Relaxed structures from a DFT study of the Σ15 (5-12)[11-2] symmetric tilt grain boundary in rock-salt TiN

They can include metastable forms and reference structures, such as a clean host or a free molecule. Learned potentials proposed many of the starting structures, and made any amorphous part.

One form of the boundary (62 N and 62 Ti atoms), relaxed in r2SCAN:
124
Lattice="5.1833 0 0 0 9.4634 0 0 0 26.1658" pbc="T T T"
Ti 1.735 0.476 0.401
N 1.718 5.208 0.351
N 0.859 8.042 0.741
Ti 0.877 3.314 0.779
N 5.179 1.412 1.126
Ti 0.011 6.153 1.189
N 4.316 4.262 1.525
Ti 4.323 8.97 1.55
Ti 3.5 2.363 1.939
N 3.44 7.098 1.927
N 2.596 0.479 2.324
Ti 2.592 5.22 2.253
N 1.731 3.319 2.699
Ti 1.699 8.044 2.689
Ti 0.833 1.404 3.049
N 0.849 6.15 3.104
Ti 5.086 4.308 3.499
N 0 8.988 3.51
N 4.331 2.373 3.873
Ti 4.253 7.101 3.925
Ti 3.383 0.472 4.18
N 3.42 5.207 4.228
Ti 2.577 3.339 4.474
N 2.569 8.066 4.649
Ti 1.709 6.093 4.901
N 1.804 1.425 5.062
Ti 0.98 8.952 5.402
N 0.985 4.223 5.479
Ti 0.221 2.417 5.602
N 0.055 7.138 5.619
N 0.055 2.406 7.446
Ti 0.221 7.148 7.463
N 0.985 8.955 7.586
Ti 0.98 4.22 7.663
N 1.804 6.157 8.003
Ti 1.709 1.361 8.164
N 2.569 3.334 8.416
Ti 2.577 8.071 8.591
N 3.42 0.476 8.837
Ti 3.383 5.203 8.885
Ti 4.253 2.369 9.14
N 4.331 7.105 9.192
N 0 4.257 9.555
Ti 5.086 9.039 9.566
N 0.849 1.419 9.961
Ti 0.833 6.136 10.016
Ti 1.699 3.312 10.376
N 1.731 8.051 10.366
N 2.596 5.21 10.741
Ti 2.592 0.489 10.812
N 3.44 2.367 11.138
Ti 3.5 7.094 11.126
Ti 4.323 4.238 11.515
N 4.316 8.993 11.54
Ti 0.011 1.421 11.876
N 5.179 6.144 11.939
N 0.859 3.31 12.324
Ti 0.877 8.046 12.286
N 1.718 0.477 12.714
Ti 1.735 5.208 12.664
Ti 2.592 2.366 13.074
N 2.592 7.098 13.074
N 3.466 4.255 13.434
Ti 3.449 8.987 13.484
N 4.324 1.422 13.824
Ti 4.306 6.149 13.862
N 0.004 8.051 14.209
Ti 5.172 3.311 14.272
Ti 0.861 0.494 14.633
N 0.867 5.202 14.608
N 1.743 2.365 15.01
Ti 1.683 7.101 15.022
Ti 2.591 4.243 15.336
N 2.587 8.985 15.407
Ti 3.484 1.42 15.772
N 3.453 6.144 15.782
Ti 4.351 8.06 16.132
N 4.334 3.313 16.187
N 0 0.475 16.593
Ti 0.097 5.156 16.582
Ti 0.93 2.363 17.008
N 0.852 7.09 16.956
N 1.763 4.256 17.311
Ti 1.8 8.992 17.263
Ti 2.607 6.124 17.557
N 2.614 1.397 17.732
Ti 3.474 3.371 17.984
N 3.379 8.038 18.145
Ti 4.203 0.512 18.485
N 4.199 5.241 18.562
N 5.128 2.326 18.702
Ti 4.963 7.047 18.685
Ti 4.963 2.315 20.546
N 5.128 7.057 20.529
N 4.199 0.509 20.669
Ti 4.203 5.243 20.746
N 3.379 3.306 21.086
Ti 3.474 8.102 21.247
N 2.614 6.129 21.499
Ti 2.607 1.392 21.674
N 1.763 8.988 21.92
Ti 1.8 4.26 21.968
Ti 0.93 7.095 22.223
N 0.852 2.359 22.275
Ti 0.097 0.424 22.649
N 0 5.207 22.638
N 4.334 8.045 23.044
Ti 4.351 3.328 23.099
N 3.453 1.412 23.449
Ti 3.484 6.151 23.459
N 2.587 4.253 23.823
Ti 2.591 8.975 23.895
Ti 1.683 2.369 24.209
N 1.743 7.097 24.221
N 0.867 0.47 24.623
Ti 0.861 5.226 24.598
N 0.004 3.319 25.022
Ti 5.172 8.042 24.959
Ti 4.306 1.417 25.369
N 4.324 6.154 25.407
Ti 3.449 4.256 25.747
N 3.466 8.987 25.797
N 2.592 2.366 26.157
Ti 2.592 7.098 26.157

One form of the boundary (62 N and 62 Ti atoms), relaxed in r2SCAN:
124
Lattice="5.1833 0 0 0 9.4634 0 0 0 25.3191" pbc="T T T"
N 3.464 1.889 0.34
Ti 3.465 6.624 0.359
N 2.616 4.723 0.77
Ti 2.623 9.449 0.765
Ti 1.71 2.824 1.129
N 1.745 7.552 1.118
N 0.873 0.932 1.502
Ti 0.887 5.661 1.526
N 0.017 3.78 1.92
Ti 0.058 8.501 1.907
Ti 4.317 1.891 2.25
N 4.344 6.607 2.289
N 3.469 9.457 2.648
Ti 3.475 4.703 2.665
N 2.607 2.832 3.082
Ti 2.613 7.556 3.071
N 1.759 5.662 3.448
Ti 1.741 0.973 3.525
N 0.903 8.516 3.849
Ti 0.858 3.723 3.904
N 5.165 1.879 4.165
Ti 0.018 6.609 4.267
Ti 4.351 9.461 4.413
N 4.369 4.702 4.623
N 3.528 7.569 5.047
Ti 3.475 2.847 5.057
N 2.669 0.923 5.361
Ti 2.641 5.665 5.444
N 1.774 3.852 5.639
Ti 1.87 8.477 5.674
N 0.966 6.627 6.167
Ti 0.266 4.507 6.806
Ti 3.681 0.915 7.047
Ti 4.448 7.444 7.033
N 4.429 2.735 7.054
N 3.728 5.63 7.09
N 0.179 9.391 7.489
Ti 0.86 1.961 8.09
N 1.649 3.845 8.377
Ti 1.782 8.586 8.492
N 2.626 0.96 8.745
Ti 2.69 5.588 8.714
Ti 3.407 2.887 9.132
N 3.484 7.543 9.092
Ti 4.356 9.397 9.547
N 4.265 4.748 9.614
N 0.011 1.912 9.893
Ti 5.12 6.601 10.016
Ti 0.788 3.852 10.294
N 0.881 8.519 10.314
Ti 1.771 0.973 10.681
N 1.706 5.685 10.68
N 2.564 2.86 11.069
Ti 2.566 7.556 11.089
N 3.452 0.006 11.472
Ti 3.379 4.728 11.505
Ti 4.346 1.907 11.814
N 4.306 6.637 11.865
Ti 0.001 8.555 12.201
N 5.156 3.802 12.255
N 0.856 0.96 12.624
Ti 0.849 5.674 12.638
Ti 1.718 2.84 13.019
N 1.72 7.575 12.999
Ti 2.56 0.014 13.425
N 2.567 4.741 13.429
N 3.438 1.911 13.778
Ti 3.473 6.64 13.788
Ti 4.296 3.803 14.185
N 4.31 8.532 14.161
Ti 5.125 0.962 14.567
N 5.166 5.684 14.58
N 0.839 2.857 14.948
Ti 0.866 7.573 14.909
N 1.714 0.007 15.308
Ti 1.708 4.76 15.324
Ti 2.57 1.907 15.731
N 2.576 6.631 15.742
N 3.425 3.801 16.107
Ti 3.442 8.491 16.185
N 4.28 0.947 16.508
Ti 4.326 5.741 16.563
N 0.018 7.584 16.825
Ti 5.165 2.854 16.926
Ti 0.832 0.002 17.073
N 0.814 4.761 17.282
N 1.655 1.894 17.706
Ti 1.709 6.617 17.717
N 2.514 8.541 18.02
Ti 2.542 3.799 18.103
Ti 3.313 0.986 18.333
N 3.409 5.612 18.299
N 4.217 2.836 18.826
Ti 4.918 4.956 19.465
Ti 0.735 2.02 19.692
N 1.456 3.834 19.749
N 0.755 6.729 19.713
Ti 1.502 8.548 19.707
N 5.005 0.073 20.149
Ti 4.323 7.503 20.749
N 3.534 5.618 21.037
Ti 3.402 0.878 21.151
Ti 2.494 3.875 21.373
N 2.558 8.503 21.404
N 1.699 1.92 21.752
Ti 1.776 6.576 21.792
Ti 0.828 0.066 22.206
N 0.918 4.715 22.274
N 5.172 7.551 22.553
Ti 0.063 2.863 22.676
N 4.303 0.945 22.974
Ti 4.395 5.611 22.954
N 3.477 3.778 23.34
Ti 3.413 8.491 23.34
Ti 2.618 1.908 23.748
N 2.619 6.604 23.728
N 1.731 9.458 24.131
Ti 1.804 4.735 24.165
N 0.877 2.826 24.524
Ti 0.837 7.556 24.474
Ti 5.182 0.909 24.861
N 0.028 5.661 24.914
Ti 4.334 3.789 25.298
N 4.327 8.504 25.284

One form of the boundary (62 N and 62 Ti atoms), relaxed in r2SCAN:
124
Lattice="5.1833 0 0 0 9.4634 0 0 0 25.6082" pbc="T T T"
N 4.815 2.438 0.019
Ti 3.94 0.551 0.405
N 3.94 5.28 0.356
Ti 3.113 3.389 0.801
N 3.093 8.114 0.775
N 2.227 1.486 1.153
Ti 2.224 6.225 1.199
N 1.362 4.325 1.539
Ti 1.357 9.043 1.561
Ti 0.542 2.428 1.939
N 0.486 7.164 1.916
N 4.82 0.549 2.325
Ti 4.826 5.285 2.276
N 3.964 3.387 2.704
Ti 3.961 8.107 2.672
Ti 3.079 1.484 3.107
N 3.077 6.222 3.088
N 2.223 9.062 3.496
Ti 2.177 4.369 3.551
N 1.385 2.46 3.896
Ti 1.35 7.178 3.975
N 0.497 5.275 4.221
Ti 0.462 0.539 4.321
Ti 4.811 3.379 4.486
N 4.796 8.105 4.573
Ti 3.982 6.152 4.863
N 4.007 1.509 5.111
Ti 3.097 9.12 5.411
N 3.223 4.299 5.49
Ti 2.402 2.432 5.729
N 2.298 7.212 5.669
N 1.408 0.704 6.068
Ti 5.098 1.184 7.255
Ti 3.141 7.135 7.322
Ti 3.963 4.228 7.431
N 3.957 8.909 7.387
N 4.77 6.081 7.735
N 0.397 3.212 8.002
Ti 0.363 7.984 8.337
N 1.217 0.404 8.648
Ti 1.165 5.108 8.613
Ti 2.053 2.281 8.967
N 2.111 7.045 8.982
N 2.978 4.169 9.246
Ti 2.921 9.033 9.355
N 3.799 1.363 9.694
Ti 3.807 6.038 9.759
Ti 4.645 3.171 10.067
N 4.694 7.978 10.116
Ti 0.308 0.451 10.51
N 0.384 5.119 10.461
N 1.232 2.309 10.836
Ti 1.28 7.041 10.887
Ti 2.123 4.181 11.218
N 2.087 8.935 11.271
Ti 2.931 1.339 11.672
N 2.958 6.073 11.678
N 3.825 3.234 12.029
Ti 3.854 7.962 12.02
N 4.677 0.406 12.447
Ti 4.699 5.14 12.378
Ti 0.385 2.305 12.762
N 0.369 7.025 12.823
N 1.243 4.184 13.16
Ti 1.243 8.913 13.209
N 2.09 1.349 13.579
Ti 2.071 6.074 13.605
Ti 2.96 3.238 14.003
N 2.956 7.978 13.957
N 3.821 5.139 14.343
Ti 3.827 0.42 14.365
N 4.698 2.299 14.72
Ti 4.641 7.035 14.743
Ti 0.358 4.178 15.08
N 0.364 8.914 15.129
Ti 1.222 1.356 15.476
N 1.22 6.076 15.508
N 2.106 3.241 15.892
Ti 2.105 7.979 15.911
N 2.96 0.402 16.3
Ti 3.006 5.094 16.355
N 3.798 7.003 16.7
Ti 3.833 2.285 16.78
N 4.686 4.188 17.025
Ti 4.721 8.925 17.125
Ti 0.373 6.084 17.29
N 0.387 1.358 17.377
Ti 1.201 3.311 17.667
N 1.176 7.955 17.915
Ti 2.086 0.344 18.215
N 1.961 5.164 18.294
N 2.885 2.252 18.473
Ti 2.782 7.031 18.533
N 3.775 8.759 18.872
Ti 2.043 2.329 20.126
Ti 0.085 8.28 20.059
N 1.227 0.554 20.191
Ti 1.221 5.235 20.235
N 0.414 3.382 20.539
N 4.786 6.251 20.806
Ti 4.821 1.479 21.141
Ti 4.018 4.355 21.417
N 3.966 9.059 21.452
N 3.072 2.418 21.786
Ti 3.13 7.182 21.771
N 2.206 5.294 22.05
Ti 2.262 0.43 22.159
N 1.384 8.101 22.499
Ti 1.377 3.426 22.563
N 0.489 1.485 22.92
Ti 0.538 6.292 22.871
N 4.799 4.344 23.265
Ti 4.875 9.012 23.314
N 3.951 7.154 23.64
Ti 3.903 2.423 23.691
Ti 3.061 5.283 24.023
N 3.096 0.529 24.075
N 2.225 3.391 24.482
Ti 2.253 8.125 24.476
Ti 1.33 1.501 24.824
N 1.358 6.23 24.833
Ti 0.484 4.323 25.182
N 0.507 9.057 25.251
Ti 4.798 7.158 25.566

One form of the boundary (124 N and 124 Ti atoms), relaxed in r2SCAN:
248
Lattice="10.3667 0 0 0 9.4634 0 0 0 25.286" pbc="T T T"
N 4.185 3.907 0.023
N 9.37 3.904 0.023
Ti 4.183 8.628 0.025
Ti 9.358 8.637 0.016
Ti 3.33 2.023 0.407
Ti 8.526 2.022 0.435
N 3.317 6.743 0.39
N 8.502 6.744 0.391
N 2.464 0.114 0.782
N 7.64 0.112 0.769
Ti 2.479 4.857 0.821
Ti 7.659 4.855 0.833
N 6.795 2.947 1.2
N 1.6 2.953 1.172
Ti 1.59 7.688 1.201
Ti 6.779 7.681 1.203
Ti 0.736 1.044 1.546
Ti 5.931 1.027 1.564
N 0.735 5.798 1.563
N 5.915 5.797 1.565
Ti 5.098 3.908 1.969
Ti 10.287 3.908 1.976
N 5.048 8.638 1.966
N 10.235 8.639 1.96
N 4.188 2.018 2.336
N 9.373 2.017 2.341
Ti 4.195 6.759 2.309
Ti 9.374 6.755 2.282
Ti 3.282 0.115 2.699
Ti 8.485 0.102 2.711
N 3.318 4.86 2.71
N 8.502 4.859 2.719
Ti 7.607 2.929 3.126
Ti 2.441 2.953 3.148
N 7.652 7.686 3.146
N 2.462 7.694 3.159
N 6.783 1.042 3.533
N 1.592 1.066 3.506
Ti 1.575 5.846 3.587
Ti 6.769 5.837 3.579
N 0.76 3.918 3.932
N 5.954 3.911 3.931
Ti 5.867 8.634 3.949
Ti 0.71 8.63 3.992
Ti 5.029 1.998 4.19
Ti 10.201 2.007 4.189
N 5.043 6.748 4.247
N 10.231 6.737 4.221
Ti 4.212 4.828 4.471
Ti 9.373 4.828 4.491
N 4.172 0.119 4.571
N 9.373 0.119 4.572
Ti 8.604 7.66 5.028
N 3.386 2.949 5.12
N 8.555 2.926 5.134
Ti 3.351 7.67 5.068
Ti 7.823 0.946 5.507
Ti 2.641 1.006 5.476
N 2.574 5.79 5.489
N 7.691 5.835 5.551
Ti 1.765 4.001 5.747
Ti 6.931 3.961 5.748
N 6.842 8.655 5.796
N 1.612 8.773 5.753
Ti 6.466 7.116 6.894
N 8.938 0.825 7.082
N 3.696 0.897 7.081
Ti 4.432 2.713 7.116
Ti 8.989 5.608 7.121
Ti 3.828 5.652 7.116
Ti 9.692 2.655 7.17
N 9.715 7.418 7.199
N 4.505 7.486 7.174
Ti 0.351 9.195 7.237
N 0.289 4.582 7.535
N 5.441 4.581 7.496
Ti 5.331 9.413 7.721
N 1.01 1.739 8.037
N 6.201 1.784 8.021
Ti 1.022 6.531 8.148
N 6.996 8.368 8.439
Ti 1.871 3.662 8.509
Ti 7.008 3.654 8.492
N 1.815 8.408 8.484
Ti 2.638 0.807 8.748
Ti 7.926 0.845 8.746
N 2.786 5.578 8.805
N 7.974 5.564 8.797
N 8.793 2.729 9.135
N 3.613 2.738 9.163
Ti 3.597 7.482 9.164
Ti 8.684 7.525 9.153
Ti 9.694 4.551 9.598
Ti 4.51 4.658 9.604
N 9.613 9.331 9.591
N 4.458 9.369 9.555
Ti 0.094 1.733 9.93
Ti 5.295 1.8 9.94
N 0.163 6.505 9.941
N 5.29 6.517 10.038
N 6.195 3.677 10.344
Ti 6.165 8.343 10.349
N 1.018 3.655 10.356
Ti 0.954 8.433 10.377
N 1.861 0.828 10.724
N 7.039 0.821 10.725
Ti 1.94 5.581 10.718
Ti 7.073 5.587 10.654
Ti 2.718 2.702 11.133
Ti 7.922 2.72 11.124
N 2.725 7.463 11.128
N 7.91 7.451 11.113
N 3.604 4.611 11.519
N 8.774 4.612 11.509
Ti 3.61 9.328 11.479
Ti 8.741 9.326 11.527
Ti 9.653 6.492 11.84
N 4.457 1.773 11.907
N 9.634 1.768 11.903
Ti 4.451 6.509 11.945
Ti 0.153 3.683 12.244
Ti 5.334 3.685 12.235
N 0.123 8.4 12.286
N 5.316 8.4 12.288
Ti 1.008 0.827 12.659
Ti 6.183 0.836 12.668
N 0.997 5.559 12.666
N 6.182 5.557 12.666
N 1.865 2.719 13.034
N 7.05 2.721 13.033
Ti 7.036 7.44 13.05
Ti 1.841 7.442 13.078
N 7.902 9.349 13.425
N 2.726 9.351 13.412
Ti 2.707 4.608 13.476
Ti 7.888 4.607 13.464
Ti 3.588 1.783 13.846
Ti 8.777 1.775 13.844
N 3.572 6.517 13.843
N 8.766 6.51 13.815
N 4.451 3.666 14.208
N 9.631 3.666 14.206
Ti 4.435 8.437 14.207
Ti 9.631 8.42 14.189
N 0.132 0.824 14.603
N 5.319 0.826 14.609
Ti 0.079 5.555 14.619
Ti 5.269 5.555 14.612
Ti 0.993 2.708 14.925
Ti 6.172 2.704 14.952
N 0.994 7.446 14.984
N 6.178 7.446 14.979
Ti 7.085 9.349 15.342
N 1.864 4.604 15.362
N 7.049 4.604 15.353
Ti 1.881 9.361 15.354
N 2.714 1.777 15.789
N 7.905 1.77 15.802
Ti 2.759 6.535 15.769
Ti 7.926 6.51 15.791
N 8.775 8.397 16.149
Ti 3.598 3.626 16.222
Ti 8.792 3.617 16.23
N 3.584 8.422 16.176
Ti 4.5 0.83 16.592
Ti 9.657 0.833 16.635
N 9.607 5.546 16.575
N 4.412 5.552 16.574
Ti 0.166 7.457 16.832
Ti 5.338 7.465 16.833
N 0.135 2.726 16.864
N 5.324 2.716 16.89
Ti 0.994 4.636 17.134
Ti 6.155 4.636 17.114
N 0.994 9.344 17.215
N 6.195 9.345 17.214
Ti 1.763 1.804 17.671
Ti 7.016 1.793 17.711
N 1.812 6.537 17.777
N 6.98 6.514 17.763
N 7.792 3.673 18.132
Ti 2.544 8.517 18.15
Ti 7.726 8.458 18.119
N 2.676 3.629 18.194
N 8.755 0.69 18.396
N 3.524 0.808 18.439
Ti 3.436 5.502 18.391
Ti 8.602 5.463 18.39
Ti 3.901 2.347 19.537
N 1.429 8.638 19.725
N 6.671 8.566 19.724
N 0.652 2.045 19.842
N 5.861 1.978 19.817
Ti 6.538 3.811 19.759
Ti 1.378 3.855 19.764
Ti 0.675 6.809 19.813
Ti 5.935 6.751 19.759
Ti 10.015 0.268 19.88
N 4.925 4.883 20.139
N 10.078 4.881 20.178
Ti 5.036 0.05 20.364
N 4.166 7.68 20.664
N 9.356 7.724 20.68
Ti 9.345 2.932 20.791
N 3.37 1.095 21.082
N 8.552 1.056 21.127
Ti 3.359 5.809 21.135
Ti 8.496 5.802 21.152
N 2.392 3.899 21.44
N 7.58 3.885 21.448
Ti 2.441 8.618 21.389
Ti 7.729 8.656 21.391
Ti 1.683 1.938 21.796
Ti 6.769 1.981 21.807
N 1.573 6.735 21.778
N 6.753 6.725 21.806
N 0.753 0.132 22.234
N 5.909 0.094 22.198
Ti 5.856 4.805 22.247
Ti 0.673 4.913 22.241
N 10.203 2.959 22.584
Ti 5.071 7.663 22.583
Ti 10.272 7.73 22.573
N 5.077 2.947 22.681
Ti 9.413 1.03 23.02
Ti 4.201 1.12 22.992
N 4.172 5.787 22.987
N 9.349 5.809 22.999
Ti 3.293 3.876 23.297
Ti 8.426 3.883 23.361
N 3.328 8.643 23.368
N 8.506 8.636 23.367
N 2.456 2.013 23.756
N 7.642 2 23.771
Ti 2.445 6.744 23.767
Ti 7.649 6.761 23.776
Ti 6.757 0.136 24.122
Ti 1.626 0.137 24.17
N 1.592 4.851 24.152
N 6.763 4.852 24.162
Ti 0.713 2.971 24.483
N 0.733 7.696 24.546
N 5.91 7.69 24.55
Ti 5.916 2.955 24.588
N 5.051 1.063 24.931
N 10.244 1.064 24.929
Ti 5.032 5.779 24.878
Ti 10.213 5.78 24.887

The cleaved cell (62 N and 62 Ti atoms, net moment 1.4 μB), relaxed in r2SCAN:
124
Lattice="5.1833 0 0 0 9.4634 0 0 0 39.1658" pbc="T T F"
Ti 3.775 3.471 7.002
N 4.499 5.227 7.218
N 0.053 2.472 7.611
Ti 0.162 7.021 7.791
N 0.923 8.904 7.995
Ti 0.904 4.295 8.145
Ti 1.572 1.309 8.406
N 1.755 6.175 8.394
N 2.649 3.288 8.634
Ti 2.526 8.071 8.906
N 3.383 0.454 9.131
Ti 3.421 5.263 9.112
Ti 4.252 2.278 9.486
N 4.353 7.095 9.504
N 0.042 4.247 9.92
Ti 5.08 9.013 9.852
N 0.852 1.402 10.253
Ti 0.873 6.147 10.376
Ti 1.813 3.289 10.626
N 1.73 8.041 10.7
Ti 2.586 0.463 11.119
N 2.618 5.191 11.076
N 3.47 2.343 11.448
Ti 3.521 7.07 11.427
Ti 4.354 4.228 11.844
N 4.324 8.971 11.852
Ti 0.006 1.408 12.167
N 0.013 6.128 12.274
N 0.892 3.289 12.615
Ti 0.89 8.03 12.609
N 1.729 0.46 13.024
Ti 1.75 5.18 13.001
Ti 2.608 2.346 13.381
N 2.608 7.078 13.386
N 3.489 4.232 13.743
Ti 3.474 8.969 13.81
N 4.342 1.407 14.131
Ti 4.324 6.131 14.176
N 0.023 8.034 14.529
Ti 5.18 3.287 14.599
Ti 0.875 0.48 14.943
N 0.884 5.179 14.928
N 1.765 2.345 15.321
Ti 1.693 7.087 15.339
Ti 2.615 4.223 15.642
N 2.606 8.966 15.725
Ti 3.507 1.396 16.087
N 3.469 6.127 16.1
Ti 4.374 8.039 16.449
N 4.352 3.293 16.504
N 0.019 0.457 16.907
Ti 0.128 5.134 16.894
Ti 0.956 2.341 17.326
N 0.871 7.073 17.276
N 1.784 4.236 17.625
Ti 1.821 8.974 17.577
Ti 2.626 6.103 17.873
N 2.635 1.378 18.048
Ti 3.495 3.35 18.294
N 3.399 8.018 18.463
Ti 4.225 0.491 18.805
N 4.218 5.221 18.877
N 5.144 2.31 19.012
Ti 4.981 7.024 19.002
N 5.166 7.036 20.843
Ti 5.004 2.298 20.858
N 4.234 0.492 20.983
Ti 4.244 5.222 21.07
N 3.418 3.287 21.404
Ti 3.509 8.087 21.563
N 2.653 6.11 21.822
Ti 2.644 1.38 21.99
N 1.799 8.966 22.229
Ti 1.836 4.235 22.284
Ti 0.967 7.073 22.539
N 0.89 2.342 22.601
Ti 0.139 0.408 22.964
N 0.039 5.188 22.96
Ti 4.384 3.313 23.401
N 4.372 8.027 23.362
N 3.487 1.397 23.767
Ti 3.524 6.129 23.781
N 2.626 4.239 24.147
Ti 2.623 8.954 24.2
Ti 1.71 2.359 24.537
N 1.781 7.077 24.541
N 0.905 0.452 24.937
Ti 0.898 5.208 24.911
N 0.037 3.307 25.344
Ti 0.02 8.028 25.278
Ti 4.344 1.399 25.684
N 4.363 6.138 25.729
Ti 3.497 4.239 26.085
N 3.51 8.968 26.113
N 2.613 2.353 26.456
Ti 2.625 7.087 26.475
Ti 1.782 0.46 26.873
N 1.761 5.193 26.853
N 0.909 8.023 27.207
Ti 0.916 3.298 27.301
N 0.034 1.403 27.627
Ti 0.049 6.139 27.684
N 4.352 4.244 28.034
Ti 4.411 8.941 28.037
Ti 3.483 2.354 28.358
N 3.506 7.076 28.435
N 2.626 0.468 28.774
Ti 2.628 5.205 28.776
Ti 1.774 8.026 29.125
N 1.747 3.307 29.208
Ti 0.797 1.474 29.626
N 0.892 6.136 29.61
Ti 5.082 4.241 29.943
N 0.07 8.975 29.974
N 4.311 2.383 30.35
Ti 3.454 0.496 30.552
Ti 4.377 7.045 30.564
N 3.467 5.166 30.806
Ti 2.627 3.194 30.965
N 2.671 8.038 31.088
Ti 1.77 6.231 31.372
N 1.86 1.384 31.475
Ti 1.094 8.958 31.677
N 0.306 7.234 32.163

The cleaved cell (62 N and 62 Ti atoms, net moment 2.1 μB), relaxed in r2SCAN:
124
Lattice="5.1833 0 0 0 9.4634 0 0 0 39.1658" pbc="T T F"
N 0.171 2.476 7.376
Ti 0.244 7.184 7.437
N 0.962 8.947 7.672
Ti 0.93 4.152 7.783
N 1.755 6.151 7.964
Ti 1.619 1.35 8.116
N 2.577 3.334 8.399
Ti 2.561 8.066 8.564
N 3.403 0.484 8.791
Ti 3.358 5.239 8.84
Ti 4.246 2.346 8.979
N 4.348 7.105 9.116
N 5.18 4.246 9.528
Ti 5.085 9.027 9.526
N 0.834 1.418 9.92
Ti 0.838 6.166 9.978
Ti 1.731 3.307 10.378
N 1.734 8.055 10.35
N 2.597 5.217 10.706
Ti 2.598 0.497 10.785
N 3.458 2.365 11.079
Ti 3.517 7.097 11.078
Ti 4.335 4.224 11.465
N 4.319 8.989 11.507
Ti 5.177 1.423 11.831
N 5.181 6.143 11.904
N 0.864 3.308 12.297
Ti 0.879 8.049 12.258
Ti 1.742 5.215 12.619
N 1.718 0.483 12.677
Ti 2.591 2.372 13.047
N 2.596 7.1 13.035
N 3.466 4.253 13.397
Ti 3.451 8.983 13.451
N 4.323 1.422 13.787
Ti 4.306 6.141 13.83
Ti 5.18 3.314 14.231
N 0.008 8.051 14.176
Ti 0.864 0.5 14.592
N 0.872 5.205 14.572
N 1.745 2.364 14.98
Ti 1.681 7.098 14.991
Ti 2.586 4.242 15.302
N 2.59 8.983 15.375
Ti 3.488 1.419 15.74
N 3.453 6.144 15.747
Ti 4.357 8.059 16.097
N 4.336 3.314 16.15
N 0.003 0.476 16.556
Ti 0.096 5.155 16.554
N 0.853 7.091 16.921
Ti 0.937 2.364 16.978
Ti 1.802 8.991 17.23
N 1.764 4.254 17.278
Ti 2.609 6.124 17.523
N 2.616 1.398 17.698
Ti 3.477 3.373 17.952
N 3.384 8.038 18.109
Ti 4.206 0.511 18.454
N 4.202 5.24 18.53
N 5.128 2.324 18.668
Ti 4.966 7.048 18.653
Ti 4.966 2.316 20.513
N 5.128 7.056 20.498
N 4.202 0.508 20.636
Ti 4.206 5.243 20.712
N 3.384 3.307 21.057
Ti 3.477 8.104 21.214
N 2.616 6.13 21.468
Ti 2.609 1.392 21.643
Ti 1.802 4.259 21.936
N 1.764 8.986 21.887
N 0.853 2.36 22.245
Ti 0.937 7.096 22.187
Ti 0.096 0.424 22.612
N 0.003 5.207 22.609
N 4.336 8.046 23.016
Ti 4.357 3.327 23.069
N 3.453 1.412 23.419
Ti 3.488 6.151 23.426
N 2.59 4.252 23.791
Ti 2.586 8.974 23.864
Ti 1.681 2.366 24.175
N 1.745 7.096 24.186
N 0.872 0.473 24.594
Ti 0.864 5.232 24.574
Ti 5.18 8.046 24.935
N 0.008 3.319 24.99
Ti 4.306 1.409 25.335
N 4.323 6.154 25.379
Ti 3.451 4.252 25.715
N 3.466 8.985 25.769
N 2.596 2.368 26.131
Ti 2.591 7.103 26.119
Ti 1.742 0.484 26.547
N 1.718 5.215 26.489
Ti 0.879 3.317 26.908
N 0.864 8.04 26.869
N 5.181 1.411 27.261
Ti 5.177 6.155 27.335
N 4.319 4.258 27.659
Ti 4.335 8.956 27.701
Ti 3.517 2.365 28.088
N 3.458 7.097 28.087
Ti 2.598 5.229 28.381
N 2.597 0.485 28.46
N 1.734 3.324 28.815
Ti 1.731 8.039 28.788
Ti 0.838 1.435 29.188
N 0.834 6.15 29.246
Ti 5.085 4.295 29.64
N 5.18 8.978 29.638
N 4.348 2.373 30.05
Ti 4.246 7.078 30.187
Ti 3.358 0.507 30.325
N 3.403 5.216 30.375
Ti 2.561 3.335 30.602
N 2.577 8.066 30.767
Ti 1.619 6.081 31.05
N 1.755 1.42 31.202
Ti 0.93 8.883 31.383
N 0.962 4.215 31.494
Ti 0.244 2.452 31.729
N 0.171 7.208 31.789
